Relaxed structures from a DFT study of N(CH3)2 adsorbed on Si-terminated tetragonal WSi2(112)

They can include metastable forms and reference structures, such as a clean host or a free molecule. Learned potentials proposed many of the starting structures, and made any amorphous part.

A slab (C2H6NSi60W24), relaxed in rev-vdW-DF2 with the first 48 atoms held:
93
Lattice="12.8777 0 0 -3.2607 9.6582 0 0 0 25" pbc="T T F"
Si 3.079 3.092 6
Si 9.518 3.092 6
Si -0.154 6.311 6
Si 6.285 6.311 6
Si 3.051 9.531 6
Si 9.49 9.531 6
Si 5.51 2.3 6.67
Si 11.949 2.3 6.67
Si 2.276 5.519 6.67
Si 8.715 5.519 6.67
Si -0.957 8.739 6.67
Si 5.482 8.739 6.67
W 1.479 1.485 7.322
W 7.918 1.485 7.322
W 4.685 4.705 7.322
W 11.124 4.705 7.322
W 1.451 7.924 7.322
W 7.89 7.924 7.322
Si 3.887 0.671 7.973
Si 10.326 0.671 7.973
Si 0.654 3.89 7.973
Si 7.093 3.89 7.973
Si 3.86 7.109 7.973
Si 10.299 7.109 7.973
Si 3.085 3.098 8.643
Si 9.524 3.098 8.643
Si -0.148 6.317 8.643
Si 6.29 6.317 8.643
Si 3.057 9.537 8.643
Si 9.496 9.537 8.643
W 5.493 2.283 9.294
W 11.932 2.283 9.294
W 2.26 5.503 9.294
W 8.699 5.503 9.294
W -0.973 8.722 9.294
W 5.465 8.722 9.294
Si 1.462 1.468 9.946
Si 7.901 1.468 9.946
Si 4.668 4.688 9.946
Si 11.107 4.688 9.946
Si 1.435 7.907 9.946
Si 7.874 7.907 9.946
Si 3.893 0.676 10.616
Si 10.332 0.676 10.616
Si 0.66 3.896 10.616
Si 7.099 3.896 10.616
Si 3.866 7.115 10.616
Si 10.304 7.115 10.616
W 3.073 3.095 11.265
W 9.518 3.092 11.269
W -0.157 6.309 11.267
W 6.284 6.31 11.27
W 3.056 9.525 11.264
W 9.488 9.528 11.269
Si 5.51 2.301 11.874
Si 11.943 2.3 11.879
Si 2.271 5.521 11.876
Si 8.709 5.521 11.876
Si -0.957 8.738 11.873
Si 5.474 8.739 11.879
Si 1.466 1.447 12.773
Si 7.899 1.456 12.77
Si 4.664 4.676 12.764
Si 11.115 4.676 12.764
Si 1.428 7.897 12.795
Si 7.874 7.893 12.756
W 3.913 0.695 13.166
W 10.355 0.702 13.175
W 0.684 3.92 13.179
W 7.122 3.923 13.181
W 3.889 7.139 13.176
W 10.332 7.148 13.182
Si 9.528 3.047 13.884
Si 3.079 3.051 13.878
Si -0.152 6.289 13.873
Si 6.29 6.272 13.885
Si 3.051 9.494 13.88
Si 9.488 9.474 13.884
Si -0.7 2.187 14.381
Si 5.638 2.252 14.362
Si 8.922 5.438 14.364
Si 2.417 5.479 14.38
Si 5.669 8.66 14.381
Si -0.778 8.714 14.526
N -0.855 8.73 16.25
H 3.665 0.751 16.413
H -2.099 7.035 16.403
C 3.046 0.105 17.05
C -1.679 7.827 17.037
H -2.519 8.369 17.512
H 2.292 0.736 17.558
H -1.079 7.357 17.837
H 0.431 9.312 17.824

A slab (C2H6NSi60W24), relaxed in rev-vdW-DF2 with the first 48 atoms held:
93
Lattice="12.8777 0 0 -3.2607 9.6582 0 0 0 25" pbc="T T F"
Si 3.079 3.092 6
Si 9.518 3.092 6
Si -0.154 6.311 6
Si 6.285 6.311 6
Si 3.051 9.531 6
Si 9.49 9.531 6
Si 5.51 2.3 6.67
Si 11.949 2.3 6.67
Si 2.276 5.519 6.67
Si 8.715 5.519 6.67
Si -0.957 8.739 6.67
Si 5.482 8.739 6.67
W 1.479 1.485 7.322
W 7.918 1.485 7.322
W 4.685 4.705 7.322
W 11.124 4.705 7.322
W 1.451 7.924 7.322
W 7.89 7.924 7.322
Si 3.887 0.671 7.973
Si 10.326 0.671 7.973
Si 0.654 3.89 7.973
Si 7.093 3.89 7.973
Si 3.86 7.109 7.973
Si 10.299 7.109 7.973
Si 3.085 3.098 8.643
Si 9.524 3.098 8.643
Si -0.148 6.317 8.643
Si 6.29 6.317 8.643
Si 3.057 9.537 8.643
Si 9.496 9.537 8.643
W 5.493 2.283 9.294
W 11.932 2.283 9.294
W 2.26 5.503 9.294
W 8.699 5.503 9.294
W -0.973 8.722 9.294
W 5.465 8.722 9.294
Si 1.462 1.468 9.946
Si 7.901 1.468 9.946
Si 4.668 4.688 9.946
Si 11.107 4.688 9.946
Si 1.435 7.907 9.946
Si 7.874 7.907 9.946
Si 3.893 0.676 10.616
Si 10.332 0.676 10.616
Si 0.66 3.896 10.616
Si 7.099 3.896 10.616
Si 3.866 7.115 10.616
Si 10.304 7.115 10.616
W 3.076 3.089 11.266
W 9.517 3.09 11.27
W -0.156 6.309 11.269
W 6.289 6.306 11.263
W 3.046 9.534 11.265
W 9.491 9.531 11.269
Si 5.505 2.301 11.876
Si 11.942 2.301 11.876
Si 2.277 5.518 11.872
Si 8.707 5.52 11.879
Si -0.962 8.738 11.879
Si 5.483 8.74 11.874
Si 1.47 1.456 12.763
Si 7.897 1.457 12.764
Si 4.66 4.678 12.798
Si 11.107 4.674 12.758
Si 1.439 7.887 12.773
Si 7.871 7.895 12.771
W 3.918 0.7 13.178
W 10.355 0.703 13.181
W 0.689 3.929 13.183
W 7.122 3.919 13.175
W 3.885 7.133 13.167
W 10.328 7.14 13.175
Si 3.08 3.071 13.872
Si 9.522 3.053 13.885
Si -0.157 6.258 13.883
Si 6.283 6.276 13.879
Si 3.05 9.494 13.878
Si 9.501 9.486 13.883
Si -0.725 2.22 14.363
Si 5.636 2.271 14.38
Si 8.898 5.443 14.382
Si -0.735 8.631 14.382
Si 5.603 8.698 14.363
Si 2.439 5.509 14.527
N 2.374 5.515 16.252
H 1.071 3.864 16.395
H 3.67 7.165 16.415
C 1.574 4.594 17.042
C 3.085 6.495 17.058
H 0.8 5.137 17.616
H 2.377 7.107 17.648
H 2.21 4.046 17.762
H 3.774 5.995 17.764

A slab (C2H6NSi60W24), relaxed in rev-vdW-DF2 with the first 48 atoms held:
93
Lattice="12.8777 0 0 -3.2607 9.6582 0 0 0 25" pbc="T T F"
Si 3.079 3.092 6
Si 9.518 3.092 6
Si -0.154 6.311 6
Si 6.285 6.311 6
Si 3.051 9.531 6
Si 9.49 9.531 6
Si 5.51 2.3 6.67
Si 11.949 2.3 6.67
Si 2.276 5.519 6.67
Si 8.715 5.519 6.67
Si -0.957 8.739 6.67
Si 5.482 8.739 6.67
W 1.479 1.485 7.322
W 7.918 1.485 7.322
W 4.685 4.705 7.322
W 11.124 4.705 7.322
W 1.451 7.924 7.322
W 7.89 7.924 7.322
Si 3.887 0.671 7.973
Si 10.326 0.671 7.973
Si 0.654 3.89 7.973
Si 7.093 3.89 7.973
Si 3.86 7.109 7.973
Si 10.299 7.109 7.973
Si 3.085 3.098 8.643
Si 9.524 3.098 8.643
Si -0.148 6.317 8.643
Si 6.29 6.317 8.643
Si 3.057 9.537 8.643
Si 9.496 9.537 8.643
W 5.493 2.283 9.294
W 11.932 2.283 9.294
W 2.26 5.503 9.294
W 8.699 5.503 9.294
W -0.973 8.722 9.294
W 5.465 8.722 9.294
Si 1.462 1.468 9.946
Si 7.901 1.468 9.946
Si 4.668 4.688 9.946
Si 11.107 4.688 9.946
Si 1.435 7.907 9.946
Si 7.874 7.907 9.946
Si 3.893 0.676 10.616
Si 10.332 0.676 10.616
Si 0.66 3.896 10.616
Si 7.099 3.896 10.616
Si 3.866 7.115 10.616
Si 10.304 7.115 10.616
W 3.073 3.095 11.265
W 9.518 3.092 11.269
W -0.157 6.309 11.266
W 6.284 6.31 11.27
W 3.056 9.525 11.263
W 9.488 9.528 11.268
Si 5.51 2.301 11.874
Si 11.943 2.299 11.879
Si 2.271 5.521 11.876
Si 8.709 5.521 11.876
Si -0.956 8.737 11.872
Si 5.474 8.739 11.879
Si 1.466 1.448 12.773
Si 7.899 1.456 12.77
Si 4.664 4.676 12.764
Si 11.116 4.676 12.763
Si 1.427 7.897 12.798
Si 7.874 7.893 12.757
W 3.913 0.695 13.167
W 10.355 0.702 13.175
W 0.684 3.919 13.178
W 7.122 3.923 13.18
W 3.889 7.139 13.175
W 10.333 7.149 13.183
Si 9.528 3.047 13.883
Si 3.078 3.053 13.878
Si -0.153 6.29 13.873
Si 6.289 6.271 13.885
Si 3.051 9.494 13.879
Si 9.487 9.476 13.883
Si -0.703 2.19 14.381
Si 5.637 2.253 14.363
Si 8.924 5.437 14.363
Si 2.412 5.482 14.38
Si 5.67 8.659 14.381
Si -0.79 8.725 14.526
N -0.861 8.736 16.251
H 3.683 0.739 16.415
H -2.158 7.08 16.392
C -1.66 7.814 17.04
C 3.098 0.067 17.057
H 2.381 0.677 17.638
H -2.44 8.355 17.609
H -1.026 7.269 17.764
H 0.525 9.235 17.771

A slab (C2H6NSi60W24), relaxed in rev-vdW-DF2 with the first 48 atoms held:
93
Lattice="12.8777 0 0 -3.2607 9.6582 0 0 0 25" pbc="T T F"
Si 3.079 3.092 6
Si 9.518 3.092 6
Si -0.154 6.311 6
Si 6.285 6.311 6
Si 3.051 9.531 6
Si 9.49 9.531 6
Si 5.51 2.3 6.67
Si 11.949 2.3 6.67
Si 2.276 5.519 6.67
Si 8.715 5.519 6.67
Si -0.957 8.739 6.67
Si 5.482 8.739 6.67
W 1.479 1.485 7.322
W 7.918 1.485 7.322
W 4.685 4.705 7.322
W 11.124 4.705 7.322
W 1.451 7.924 7.322
W 7.89 7.924 7.322
Si 3.887 0.671 7.973
Si 10.326 0.671 7.973
Si 0.654 3.89 7.973
Si 7.093 3.89 7.973
Si 3.86 7.109 7.973
Si 10.299 7.109 7.973
Si 3.085 3.098 8.643
Si 9.524 3.098 8.643
Si -0.148 6.317 8.643
Si 6.29 6.317 8.643
Si 3.057 9.537 8.643
Si 9.496 9.537 8.643
W 5.493 2.283 9.294
W 11.932 2.283 9.294
W 2.26 5.503 9.294
W 8.699 5.503 9.294
W -0.973 8.722 9.294
W 5.465 8.722 9.294
Si 1.462 1.468 9.946
Si 7.901 1.468 9.946
Si 4.668 4.688 9.946
Si 11.107 4.688 9.946
Si 1.435 7.907 9.946
Si 7.874 7.907 9.946
Si 3.893 0.676 10.616
Si 10.332 0.676 10.616
Si 0.66 3.896 10.616
Si 7.099 3.896 10.616
Si 3.866 7.115 10.616
Si 10.304 7.115 10.616
W 3.079 3.092 11.269
W 9.512 3.095 11.265
W -0.155 6.31 11.269
W 6.282 6.309 11.266
W 3.049 9.528 11.268
W 9.494 9.526 11.263
Si 5.504 2.299 11.879
Si 11.949 2.301 11.874
Si 2.27 5.521 11.876
Si 8.71 5.521 11.876
Si -0.965 8.739 11.879
Si 5.483 8.737 11.872
Si 7.905 1.448 12.773
Si 1.46 1.456 12.77
Si 4.677 4.676 12.763
Si 11.103 4.677 12.764
Si 1.435 7.893 12.758
Si 7.865 7.897 12.8
W 3.916 0.702 13.175
W 10.352 0.695 13.167
W 0.683 3.923 13.18
W 7.123 3.919 13.178
W 3.894 7.149 13.184
W 10.328 7.139 13.175
Si 3.089 3.047 13.883
Si 9.517 3.054 13.879
Si -0.15 6.272 13.885
Si 6.284 6.291 13.874
Si 3.048 9.479 13.882
Si 9.489 9.495 13.879
Si 5.731 2.193 14.382
Si 12.072 2.257 14.363
Si 2.483 5.438 14.363
Si 8.845 5.487 14.38
Si -0.773 8.661 14.382
Si 5.64 8.733 14.527
N 5.575 8.741 16.251
H 10.178 0.696 16.416
H 4.226 7.128 16.393
C 4.75 7.843 17.042
C 9.573 0.043 17.058
H 8.882 0.675 17.646
H 3.991 8.407 17.616
H 5.37 7.276 17.761
H 6.986 9.183 17.765
